Relaxed structures from a DFT study of interstitial H in amorphous InGaZnO4

They can include metastable forms and reference structures, such as a clean host or a free molecule. Learned potentials proposed many of the starting structures, and made any amorphous part.

A periodic cell (Ga24HIn24O96Zn24, charge +1), relaxed in r2SCAN:
169
Lattice="12.855 0 0 0 12.855 0 0 0 12.855" pbc="T T T"
O 5.502 7.49 0.185
O 11.272 8.635 0.262
O 8.248 7.404 0.429
O 0.848 7.816 0.364
In 2.853 7.914 0.462
O 2.955 10.002 0.601
Zn 4.751 10.776 0.85
In 7.989 11.554 0.903
O 0.894 4.077 0.968
Zn 11.231 10.424 1.023
O 0.171 11.085 1.007
Ga 5.877 0.726 1.139
Ga 6.705 8.62 1.109
Zn 8.035 3.328 1.171
In 11.722 4.171 1.428
In 5.234 5.764 1.399
O 11.105 6.081 1.375
Zn 0.654 0.473 1.542
Ga 10.327 1.076 1.553
Zn 2.468 3.138 1.618
Zn 12.352 7.461 1.659
O 4.405 1.676 1.821
O 9.922 2.891 1.764
Zn 9.36 6.595 1.879
O 8.042 9.684 1.947
O 6.715 4.478 2.043
O 3.538 6.889 2.099
O 6.229 12.012 2.073
O 2.221 12.237 2.128
O 7.065 1.854 2.155
O 5.35 9.417 2.238
O 9.179 12.72 2.395
O 11.802 0.687 2.648
O 3.829 4.271 2.645
In 1.335 10.482 2.725
O 1.596 1.88 2.871
O 10.606 10.354 2.899
O 6.256 6.877 3.039
In 5.546 3.003 3.107
O 0.29 8.542 3.115
In 3.265 0.664 3.333
O 9.004 5.11 3.441
O 9.902 7.749 3.384
Ga 9.102 9.372 3.374
O 11.901 3.904 3.5
Ga 3.039 5.677 3.453
Zn 4.689 8.098 3.544
Zn 7.899 0.773 3.576
O 1.269 6.078 3.647
In 6.144 10.775 3.729
Zn 10.967 12.089 3.716
O 2.734 9.32 3.758
Ga 7.199 5.518 3.874
Zn 9.983 3.288 3.978
Zn 11.765 9.316 4.151
In 0.098 1.96 4.335
Ga 1.684 7.864 4.276
O 12.78 11.149 4.308
O 4.316 12 4.406
O 4.409 1.983 4.619
Ga 0.111 4.97 4.565
O 8.529 2.168 4.795
O 3.519 6.918 4.777
O 7.977 9.778 4.769
O 6.345 4.13 4.861
In 9.957 6.345 4.91
O 6.975 12.487 4.933
O 5.322 9.359 5.087
Zn 3.61 10.352 5.177
O 11.128 2.119 5.277
O 1.091 3.624 5.324
O 11.933 6.141 5.487
O 7.863 6.602 5.468
O 9.98 11.863 5.615
In 5.229 0.434 5.842
O 0.899 0.658 5.834
O 10.947 8.931 5.811
Zn 4.684 3.584 5.857
Ga 0.586 11.745 5.924
Zn 9.847 0.96 5.982
O 1.252 8.112 6.05
Zn 8.091 11.345 6.026
In 6.921 8.436 6.154
O 2.191 10.966 6.335
In 7.602 2.894 6.512
O 9.702 4.924 6.542
O 3.456 4.738 6.623
Zn 12.336 7.756 6.653
Ga 10.731 10.521 6.712
H 11.671 2.194 6.795
In 3.854 6.794 6.91
O 5.639 2.246 6.986
Ga 1.877 3.842 6.993
Ga 8.171 5.75 7.206
Ga 1.996 9.373 7.178
O 5.878 6.969 7.256
O 12.351 11.097 7.328
O 8.547 1.156 7.399
O 3.825 9.048 7.445
O 7.107 10.292 7.444
Zn 11.442 5.222 7.532
O 11.979 1.947 7.717
O 4.603 12.628 7.691
Zn 0.931 1.076 7.813
O 2.465 2.295 7.828
O 0.58 4.84 7.809
O 7.444 4.287 8.091
O 8.344 7.34 8.105
O 11.553 7.069 8.194
O 9.754 10.109 8.199
In 5.089 10.666 8.208
In 4.35 1.847 8.623
O 2.812 6.825 8.705
O 1.192 9.18 8.761
Zn 6.638 7.202 9.053
In 10.038 8.086 9.1
Ga 8.604 1.093 9.207
Ga 8.237 10.658 9.154
O 1.024 12.56 9.248
Ga 11.489 2.729 9.292
O 11.17 4.518 9.382
In 1.17 5.888 9.482
In 12.665 10.592 9.493
Zn 2.765 12.05 9.74
In 3.049 8.623 9.804
O 6.492 11.201 9.816
O 6.96 1.67 9.857
O 3.819 10.533 9.886
O 9.916 2.075 9.995
O 4.756 3.457 9.956
O 8.945 12.268 9.977
In 6.822 3.801 10.148
O 5.357 8.178 10.109
O 0.096 2.135 10.227
O 4.084 0.655 10.35
O 8.305 9.175 10.351
O 11.312 9.126 10.459
O 6.648 5.892 10.587
O 1.938 4.423 10.751
O 11.805 12.051 10.82
Ga 11.181 5.515 10.942
O 12.686 6.593 10.915
In 6.088 0.028 10.968
Ga 0.289 0.448 11.021
O 9.752 6.694 10.967
Zn 6.329 9.557 10.982
O 0.968 9.744 11.236
Ga 3.599 3.93 11.311
Ga 5.042 6.73 11.38
O 3.219 7.294 11.398
Ga 10.123 12.338 11.445
Ga 12.635 8.327 11.736
O 1.943 12.412 11.737
Zn 9.795 2.764 11.826
In 0.66 3.243 11.946
Zn 8.166 5.935 11.896
O 8.153 3.908 12.036
In 9.54 8.736 12.013
Ga 3.308 0.766 12.112
O 11.353 4.023 12.095
O 4.623 5.071 12.315
O 2.928 2.524 12.425
O 10.105 0.947 12.58
Ga 1.526 10.803 12.608
O 9.686 10.935 12.626
O 7.222 0.399 12.655
O 0.207 1.294 12.724
O 6.509 10.146 12.745
O 4.678 12.6 12.755

A periodic cell (Ga24HIn24O96Zn24, charge +1), relaxed in HSE06:
169
Lattice="12.855 0 0 0 12.855 0 0 0 12.855" pbc="T T T"
O 5.55 7.467 0.188
O 11.276 8.627 0.244
O 0.846 7.78 0.335
O 8.27 7.402 0.406
In 2.834 7.911 0.443
O 2.967 9.986 0.572
Zn 4.756 10.761 0.828
In 7.999 11.556 0.898
O 0.868 4.053 0.972
Zn 11.227 10.41 1.019
O 0.174 11.065 1.028
Ga 5.882 0.712 1.15
Ga 6.721 8.643 1.069
Zn 8.019 3.327 1.167
In 11.708 4.171 1.432
In 5.244 5.769 1.407
O 11.115 6.077 1.448
Zn 0.64 0.476 1.554
Ga 10.315 1.081 1.554
Zn 2.445 3.143 1.641
Zn 12.373 7.459 1.651
O 4.409 1.658 1.832
O 9.918 2.894 1.751
Zn 9.365 6.62 1.88
O 8.081 9.671 1.886
O 6.697 4.465 2.043
O 3.541 6.894 2.068
O 6.251 12.002 2.077
O 2.203 12.229 2.147
O 7.049 1.854 2.162
O 5.386 9.415 2.23
O 9.17 12.729 2.394
O 11.789 0.688 2.64
O 3.814 4.276 2.652
In 1.302 10.497 2.758
O 1.593 1.87 2.897
O 10.589 10.358 2.897
In 5.528 3.004 3.098
O 6.215 6.827 3.087
O 0.281 8.549 3.123
In 3.264 0.66 3.321
Ga 3.037 5.702 3.431
O 9.857 7.758 3.407
Ga 9.078 9.384 3.359
O 11.904 3.888 3.497
O 8.988 5.103 3.465
Zn 4.688 8.102 3.527
Zn 7.886 0.776 3.582
O 1.269 6.086 3.639
O 2.711 9.326 3.741
In 6.113 10.789 3.732
Zn 10.956 12.092 3.713
Ga 7.19 5.498 3.905
Zn 9.984 3.282 4.001
Zn 11.741 9.321 4.14
Ga 1.673 7.871 4.283
O 12.761 11.158 4.323
In 0.103 1.966 4.359
O 4.302 12.006 4.401
Ga 0.102 4.978 4.542
O 4.406 1.973 4.611
O 7.935 9.784 4.734
O 8.524 2.16 4.819
O 3.495 6.932 4.765
O 6.339 4.1 4.863
In 9.948 6.341 4.904
O 6.948 12.491 4.942
O 5.303 9.364 5.07
Zn 3.587 10.354 5.158
O 11.132 2.098 5.279
O 1.062 3.641 5.338
O 11.929 6.164 5.441
O 7.862 6.598 5.496
O 9.963 11.863 5.631
In 5.207 0.435 5.837
O 0.887 0.651 5.847
O 10.946 8.96 5.809
Zn 4.674 3.575 5.852
Ga 0.572 11.743 5.94
Zn 9.837 0.963 6.001
Zn 8.07 11.33 6.012
O 1.251 8.123 6.057
In 6.89 8.433 6.129
O 2.171 10.953 6.321
In 7.57 2.869 6.519
O 9.74 4.942 6.537
O 3.449 4.747 6.601
Zn 12.318 7.761 6.624
Ga 10.729 10.532 6.723
H 11.678 2.184 6.806
In 3.841 6.795 6.888
O 5.615 2.236 6.996
Ga 1.873 3.86 6.99
Ga 8.219 5.736 7.218
O 5.846 6.999 7.237
Ga 1.996 9.376 7.19
O 8.544 1.176 7.42
O 3.826 9.064 7.448
O 7.085 10.272 7.43
O 12.345 11.097 7.351
Zn 11.463 5.242 7.547
O 11.988 1.953 7.724
O 4.593 12.626 7.676
Zn 0.94 1.08 7.823
O 2.466 2.316 7.826
O 0.603 4.86 7.835
O 7.455 4.276 8.076
O 8.341 7.3 8.146
O 11.525 7.094 8.167
O 9.724 10.101 8.18
In 5.1 10.682 8.195
In 4.329 1.844 8.627
O 2.825 6.827 8.689
O 1.245 9.221 8.797
Zn 6.612 7.162 9.031
In 10.03 8.093 9.092
Ga 8.619 1.098 9.221
Ga 8.249 10.668 9.162
Ga 11.498 2.729 9.296
O 1.049 12.563 9.263
O 11.17 4.511 9.377
In 1.223 5.875 9.506
In 12.68 10.592 9.513
In 3.119 8.611 9.771
O 6.511 11.228 9.799
Zn 2.781 12.025 9.773
O 6.984 1.673 9.885
O 3.861 10.522 9.881
O 9.934 2.074 10
O 4.761 3.434 9.972
O 8.968 12.273 9.975
In 6.823 3.79 10.14
O 5.378 8.161 10.118
O 0.1 2.141 10.238
O 4.103 0.652 10.352
O 11.31 9.126 10.438
O 8.32 9.196 10.361
O 6.64 5.864 10.579
O 1.952 4.418 10.783
O 11.814 12.065 10.808
Ga 11.199 5.521 10.92
O 12.699 6.601 10.875
In 6.1 0.036 10.972
Ga 0.307 0.446 11.015
O 9.773 6.697 10.96
Zn 6.342 9.571 10.951
Ga 3.616 3.919 11.334
O 0.927 9.77 11.265
Ga 5.059 6.725 11.394
O 3.246 7.314 11.391
Ga 10.138 12.343 11.447
Ga 12.633 8.326 11.719
O 1.963 12.403 11.746
Zn 9.808 2.773 11.826
Zn 8.179 5.933 11.867
In 0.66 3.236 11.953
O 8.155 3.904 12.027
In 9.552 8.733 12.003
Ga 3.319 0.764 12.114
O 11.365 4.045 12.095
O 4.62 5.079 12.327
O 2.944 2.517 12.436
O 10.115 0.948 12.582
Ga 1.527 10.806 12.629
O 9.694 10.942 12.621
O 7.22 0.382 12.661
O 0.243 1.285 12.714
O 6.502 10.155 12.723
O 4.689 12.607 12.757

A periodic cell (Ga24HIn24O96Zn24, charge +1), relaxed in r2SCAN:
169
Lattice="12.855 0 0 0 12.855 0 0 0 12.855" pbc="T T T"
O 5.48 7.504 0.195
O 0.839 7.756 0.391
O 11.244 8.625 0.369
O 8.267 7.397 0.451
In 2.841 7.938 0.464
O 2.942 10.013 0.634
Zn 4.733 10.808 0.899
In 7.921 11.538 0.899
O 0.869 3.968 0.956
O 0.174 11.084 1.037
Zn 7.91 3.358 1.073
Zn 11.215 10.459 1.097
Ga 5.856 0.757 1.162
Ga 6.679 8.579 1.212
Zn 0.74 0.523 1.439
Ga 10.078 1.095 1.351
In 5.154 5.774 1.386
In 11.734 4.066 1.461
Zn 2.478 3.087 1.602
O 11.191 5.996 1.641
O 9.811 2.939 1.673
Zn 12.392 7.43 1.73
O 4.376 1.717 1.838
Zn 9.438 6.673 1.872
O 6.662 4.522 2.021
O 8.052 9.682 1.967
O 11.756 0.858 2.086
O 3.481 6.909 2.121
O 6.138 12.014 2.061
O 2.24 12.264 2.117
O 7.043 1.892 2.191
O 5.335 9.453 2.293
O 9.071 12.763 2.314
O 3.785 4.291 2.642
In 1.341 10.518 2.758
O 1.576 1.863 2.941
O 6.251 6.977 2.937
H 11.564 1.045 3.048
O 10.606 10.495 3.006
In 5.521 3.049 3.123
O 0.301 8.57 3.151
In 3.283 0.672 3.356
O 8.964 5.261 3.388
O 9.959 7.853 3.402
Ga 9.107 9.457 3.414
Ga 2.986 5.681 3.468
Zn 8.023 0.9 3.643
O 11.817 3.743 3.637
Zn 4.651 8.139 3.568
Zn 9.812 3.463 3.721
O 1.212 6.074 3.692
Ga 7.159 5.615 3.809
O 2.734 9.35 3.808
In 6.157 10.83 3.762
Zn 10.971 12.058 4.077
Zn 11.756 9.317 4.187
Ga 1.682 7.882 4.307
O 12.852 11.133 4.403
O 4.329 12.029 4.448
O 11.286 1.028 4.581
In 0.283 1.954 4.599
O 4.406 2.026 4.641
Ga 0.031 4.955 4.574
O 8.751 2.306 4.792
O 6.367 4.215 4.82
O 3.509 6.921 4.786
O 7.984 9.895 4.799
In 9.897 6.446 4.941
O 7.017 12.58 4.909
O 5.331 9.397 5.126
Zn 3.619 10.386 5.221
O 1.105 3.69 5.38
O 7.806 6.733 5.391
O 11.849 6.078 5.548
In 5.281 0.496 5.839
O 10.936 8.87 5.847
Zn 4.795 3.624 5.902
O 10.005 11.846 5.907
O 1.072 0.61 5.989
Ga 0.643 11.711 6.042
O 1.241 8.087 6.079
Zn 8.119 11.505 6.082
In 6.945 8.538 6.189
Zn 10.405 1.05 6.356
O 2.244 10.922 6.45
In 7.795 2.953 6.512
O 9.517 4.965 6.513
O 3.51 4.744 6.628
Zn 12.34 7.71 6.69
Ga 10.733 10.423 6.829
In 3.922 6.782 6.932
O 5.761 2.275 6.973
Ga 1.921 3.901 7.06
Ga 7.945 5.839 7.15
Ga 2.02 9.304 7.228
O 8.67 1.183 7.341
O 5.973 6.924 7.268
O 12.393 10.973 7.387
O 11.785 1.894 7.495
Zn 11.343 5.218 7.515
O 3.866 8.991 7.482
O 7.127 10.355 7.475
O 4.658 12.661 7.68
O 0.578 4.879 7.808
Zn 0.827 1.193 7.9
O 2.459 2.342 7.888
O 7.388 4.321 8.085
O 8.345 7.394 8.079
O 11.557 7.038 8.237
In 5.091 10.697 8.225
O 9.781 10.026 8.324
In 4.391 1.862 8.594
O 2.867 6.777 8.723
O 1.206 9.085 8.811
Ga 11.418 2.668 9.105
Zn 6.697 7.282 9.115
Ga 8.558 1.081 9.153
In 10.033 8.027 9.16
Ga 8.223 10.625 9.186
O 1.008 12.55 9.227
O 11.146 4.475 9.331
In 1.155 5.935 9.474
In 12.675 10.517 9.542
Zn 2.757 12.065 9.711
O 6.916 1.657 9.81
In 3.097 8.597 9.806
O 9.834 2.138 9.889
O 4.748 3.476 9.933
O 3.792 10.537 9.858
O 6.475 11.192 9.864
O 8.928 12.26 9.929
O 0.035 2.126 10.092
In 6.809 3.821 10.108
O 5.351 8.198 10.127
O 4.069 0.665 10.318
O 8.263 9.149 10.406
O 11.291 9.079 10.546
O 6.642 5.921 10.592
O 1.919 4.433 10.729
O 11.794 12.022 10.794
Ga 0.283 0.435 10.918
Ga 11.177 5.481 10.883
O 12.672 6.571 10.935
In 6.067 0.05 10.979
O 9.75 6.663 10.976
Zn 6.303 9.569 11.044
Ga 3.583 3.931 11.287
O 0.938 9.711 11.287
Ga 5.039 6.731 11.388
O 3.215 7.292 11.413
Ga 10.103 12.307 11.392
Zn 9.778 2.83 11.697
O 1.96 12.363 11.699
Ga 12.608 8.294 11.803
In 0.62 3.246 11.857
Zn 8.146 5.953 11.906
O 8.109 3.917 11.985
Ga 3.282 0.766 12.072
O 11.342 4.033 12.093
In 9.537 8.759 12.059
O 4.607 5.069 12.3
O 10.037 0.994 12.398
O 2.943 2.529 12.405
O 0.307 1.291 12.583
Ga 1.515 10.806 12.621
O 9.677 10.96 12.645
O 7.2 0.431 12.674
O 6.483 10.127 12.807
O 4.663 12.639 12.751

A periodic cell (Ga24HIn24O96Zn24, charge +1), relaxed in HSE06:
169
Lattice="12.855 0 0 0 12.855 0 0 0 12.855" pbc="T T T"
O 5.558 7.471 0.198
O 8.285 7.402 0.423
O 0.823 7.721 0.375
O 11.249 8.636 0.356
In 2.807 7.927 0.451
O 2.958 9.991 0.609
Zn 4.739 10.791 0.877
In 7.933 11.558 0.883
O 0.84 3.952 0.962
Zn 7.9 3.349 1.066
Ga 6.712 8.644 1.109
Zn 11.208 10.465 1.096
O 0.179 11.068 1.057
Ga 5.854 0.739 1.167
Ga 10.077 1.101 1.356
In 5.196 5.786 1.412
Zn 0.725 0.519 1.452
In 11.716 4.09 1.459
Zn 2.456 3.104 1.627
O 9.813 2.94 1.675
O 11.174 6.006 1.668
Zn 12.386 7.438 1.729
O 4.378 1.695 1.846
Zn 9.416 6.679 1.879
O 8.105 9.684 1.882
O 6.656 4.49 2.026
O 11.739 0.827 2.102
O 3.5 6.912 2.081
O 6.147 11.991 2.051
O 2.221 12.254 2.134
O 7.026 1.878 2.193
O 5.398 9.426 2.272
O 9.057 12.776 2.307
O 3.777 4.29 2.656
In 1.307 10.53 2.789
O 1.571 1.856 2.961
O 10.587 10.505 3.007
H 11.561 1.044 3.055
In 5.508 3.039 3.11
O 6.167 6.861 3.082
O 0.284 8.575 3.163
In 3.277 0.668 3.339
O 8.949 5.254 3.423
Ga 2.994 5.71 3.434
O 9.908 7.862 3.405
Ga 9.082 9.472 3.382
Zn 8.003 0.897 3.648
O 11.813 3.756 3.623
Zn 4.657 8.137 3.551
Zn 9.809 3.457 3.736
O 1.222 6.078 3.653
O 2.712 9.351 3.778
In 6.125 10.836 3.757
Ga 7.159 5.569 3.906
Zn 10.959 12.07 4.089
Zn 11.731 9.331 4.176
Ga 1.669 7.885 4.311
O 12.83 11.148 4.413
O 4.311 12.031 4.431
Ga 0.033 4.971 4.535
O 11.289 1.048 4.587
In 0.281 1.961 4.61
O 4.4 2.011 4.63
O 8.742 2.295 4.812
O 6.378 4.131 4.85
O 3.463 6.94 4.772
O 7.935 9.88 4.752
In 9.931 6.451 4.92
O 6.982 12.579 4.922
O 5.307 9.405 5.1
Zn 3.591 10.382 5.194
O 1.056 3.703 5.397
O 11.9 6.162 5.461
O 7.85 6.682 5.479
In 5.237 0.482 5.836
O 10.934 8.906 5.843
Zn 4.755 3.609 5.89
O 9.983 11.845 5.907
O 1.046 0.618 5.997
Ga 0.621 11.723 6.049
O 1.253 8.116 6.089
Zn 8.096 11.469 6.059
In 6.901 8.504 6.151
Zn 10.39 1.074 6.36
O 2.221 10.932 6.418
In 7.702 2.875 6.499
O 9.692 4.992 6.51
O 3.489 4.76 6.605
Zn 12.333 7.738 6.667
Ga 10.731 10.44 6.835
In 3.87 6.806 6.901
O 5.697 2.257 6.992
Ga 1.91 3.917 7.05
Ga 8.161 5.776 7.198
O 5.883 7.008 7.234
Ga 2.012 9.339 7.24
O 8.654 1.184 7.354
O 12.384 10.989 7.408
O 11.778 1.886 7.522
Zn 11.433 5.243 7.537
O 3.85 9.033 7.484
O 7.112 10.318 7.455
O 4.636 12.651 7.671
O 0.608 4.91 7.839
Zn 0.82 1.191 7.912
O 2.445 2.361 7.883
O 7.45 4.287 8.051
O 11.544 7.08 8.215
O 8.338 7.312 8.165
In 5.104 10.704 8.21
O 9.757 10.008 8.3
In 4.345 1.856 8.607
O 2.865 6.797 8.713
O 1.256 9.153 8.847
Zn 6.611 7.186 9.049
Ga 11.423 2.672 9.12
Ga 8.575 1.084 9.162
In 10.027 8.031 9.164
Ga 8.237 10.632 9.181
O 11.167 4.478 9.343
O 1.032 12.556 9.25
In 1.212 5.92 9.517
In 12.682 10.524 9.564
O 6.939 1.655 9.828
In 3.154 8.597 9.784
O 6.498 11.221 9.834
Zn 2.77 12.033 9.751
O 9.842 2.144 9.896
O 3.845 10.53 9.867
O 8.957 12.263 9.918
O 4.755 3.45 9.956
O 0.034 2.132 10.115
In 6.816 3.797 10.094
O 5.37 8.17 10.137
O 4.079 0.661 10.325
O 8.291 9.185 10.424
O 11.292 9.084 10.532
O 6.623 5.873 10.573
O 1.938 4.422 10.768
O 11.802 12.038 10.789
Ga 0.297 0.438 10.922
Ga 11.198 5.49 10.879
O 12.687 6.583 10.908
In 6.071 0.052 10.975
O 9.774 6.669 10.977
Zn 6.329 9.574 10.988
Ga 3.606 3.921 11.322
O 0.905 9.733 11.32
Ga 5.053 6.723 11.407
O 3.239 7.317 11.414
Ga 10.115 12.318 11.391
Zn 9.785 2.84 11.701
O 1.976 12.358 11.719
Ga 12.605 8.3 11.796
In 0.619 3.24 11.873
Zn 8.152 5.957 11.862
O 8.11 3.914 11.974
Ga 3.289 0.766 12.08
O 11.353 4.049 12.099
In 9.554 8.768 12.053
O 4.6 5.083 12.328
O 10.038 0.998 12.406
O 2.959 2.522 12.426
O 0.333 1.287 12.585
Ga 1.522 10.809 12.645
O 9.687 10.978 12.638
O 7.19 0.422 12.67
O 4.672 12.643 12.747
O 6.478 10.157 12.757

A periodic cell (Ga24HIn24O96Zn24, charge +1), relaxed in r2SCAN:
169
Lattice="12.855 0 0 0 12.855 0 0 0 12.855" pbc="T T T"
O 5.476 7.511 0.201
O 11.262 8.68 0.345
O 8.24 7.451 0.43
O 0.821 7.722 0.389
In 2.824 7.899 0.459
O 2.946 9.979 0.64
O 0.853 4.006 0.941
Zn 4.735 10.813 0.891
In 7.961 11.589 0.919
O 0.198 11.08 1.037
Ga 5.89 0.771 1.145
Zn 7.924 3.334 1.074
Zn 11.221 10.487 1.098
Ga 6.688 8.625 1.182
Zn 0.725 0.414 1.397
In 11.7 4.204 1.359
In 5.165 5.782 1.396
Ga 10.298 1.104 1.456
Zn 2.514 3.146 1.534
O 11.109 6.106 1.452
O 9.867 2.95 1.654
Zn 12.332 7.51 1.729
O 4.422 1.745 1.788
Zn 9.373 6.73 1.879
O 6.688 4.531 2.018
O 8.051 9.734 1.987
O 3.472 6.904 2.131
O 6.166 12.039 2.063
O 2.286 12.238 2.102
O 7.077 1.894 2.191
O 11.875 0.763 2.339
O 5.342 9.468 2.283
O 9.154 12.8 2.338
O 3.811 4.299 2.638
In 1.386 10.497 2.746
O 1.669 1.884 2.8
O 6.229 6.977 2.953
O 10.643 10.561 3.017
In 5.554 3.058 3.11
O 0.296 8.566 3.162
In 3.332 0.682 3.289
O 8.959 5.335 3.384
O 9.96 7.902 3.369
Ga 9.138 9.526 3.421
O 11.741 3.882 3.522
Ga 3.015 5.674 3.498
Zn 8.055 0.896 3.646
Zn 4.648 8.154 3.557
Zn 9.726 3.535 3.667
O 1.238 6.046 3.745
Ga 7.151 5.641 3.829
O 2.746 9.331 3.817
In 6.178 10.831 3.75
Zn 11.101 12.295 3.83
In 12.84 2.057 3.951
Zn 11.782 9.407 4.204
Ga 1.678 7.868 4.307
O 0.064 11.131 4.388
O 4.327 12.036 4.434
O 4.433 2.011 4.602
Ga 0.022 4.949 4.606
O 8.735 2.345 4.757
O 6.368 4.228 4.829
O 3.529 6.937 4.791
O 7.98 9.889 4.801
O 11.422 0.986 4.94
O 7.024 12.583 4.902
In 9.895 6.541 4.952
O 5.328 9.415 5.121
Zn 3.623 10.397 5.209
O 0.929 3.502 5.275
O 7.798 6.758 5.396
O 11.84 6.1 5.529
In 5.291 0.492 5.827
O 10.908 8.842 5.819
H 12.735 0.788 5.892
Zn 4.774 3.605 5.874
O 9.967 11.834 5.961
O 0.82 0.543 6.129
O 1.229 8.111 6.071
Zn 8.102 11.489 6.085
Ga 0.634 11.576 6.08
In 6.913 8.536 6.195
O 3.386 4.697 6.444
Zn 10.37 0.934 6.539
In 7.789 2.957 6.496
O 9.513 4.995 6.489
O 2.281 10.919 6.488
Zn 12.335 7.716 6.689
Ga 10.682 10.393 6.816
Ga 1.834 3.772 6.902
In 3.903 6.706 6.915
O 5.739 2.285 6.962
Ga 7.934 5.834 7.144
Ga 2.058 9.271 7.239
O 5.955 6.872 7.261
O 8.613 1.202 7.383
O 12.377 10.844 7.39
Zn 11.319 5.189 7.486
O 3.89 8.948 7.502
O 7.109 10.333 7.482
O 11.726 1.773 7.682
O 0.555 4.823 7.693
O 4.668 12.657 7.67
O 2.438 2.289 7.833
Zn 0.781 1.214 8.074
O 7.402 4.31 8.088
O 8.323 7.385 8.084
O 11.552 7.011 8.223
In 5.084 10.69 8.227
O 9.767 9.999 8.337
In 4.376 1.848 8.585
O 2.85 6.721 8.697
O 1.231 9.059 8.817
Zn 6.675 7.26 9.107
Ga 8.524 1.091 9.194
Ga 11.374 2.651 9.213
In 10.024 8.003 9.154
Ga 8.223 10.622 9.196
O 11.18 4.47 9.325
O 0.994 12.484 9.277
In 1.11 5.866 9.385
In 12.671 10.483 9.547
O 6.871 1.656 9.825
In 3.11 8.549 9.791
Zn 2.752 12.026 9.751
O 4.731 3.486 9.904
O 3.797 10.506 9.869
O 6.473 11.191 9.86
O 9.771 2.155 9.976
O 8.924 12.268 9.952
O 0.055 2.09 10.117
In 6.801 3.816 10.11
O 5.353 8.184 10.133
O 4.046 0.657 10.316
O 8.258 9.151 10.417
O 11.298 9.049 10.529
O 6.638 5.909 10.598
O 1.899 4.414 10.69
O 11.778 11.993 10.817
Ga 11.175 5.485 10.872
O 12.685 6.551 10.896
In 6.052 0.032 10.984
Ga 0.269 0.395 10.965
O 9.745 6.659 10.973
Zn 6.303 9.563 11.044
Ga 3.571 3.951 11.257
O 0.941 9.693 11.285
Ga 5.044 6.722 11.402
O 3.219 7.266 11.409
Ga 10.1 12.33 11.423
O 1.96 12.363 11.739
Zn 9.746 2.799 11.8
Ga 12.618 8.266 11.786
In 0.633 3.227 11.864
Zn 8.144 5.962 11.912
O 8.098 3.927 12.008
Ga 3.287 0.772 12.081
O 11.341 4.018 12.052
In 9.547 8.78 12.05
O 4.598 5.058 12.306
O 2.925 2.539 12.383
O 10.099 0.978 12.491
O 0.265 1.283 12.608
Ga 1.532 10.774 12.617
O 7.215 0.445 12.655
O 9.677 10.966 12.654
O 4.67 12.636 12.747
O 6.491 10.158 12.799
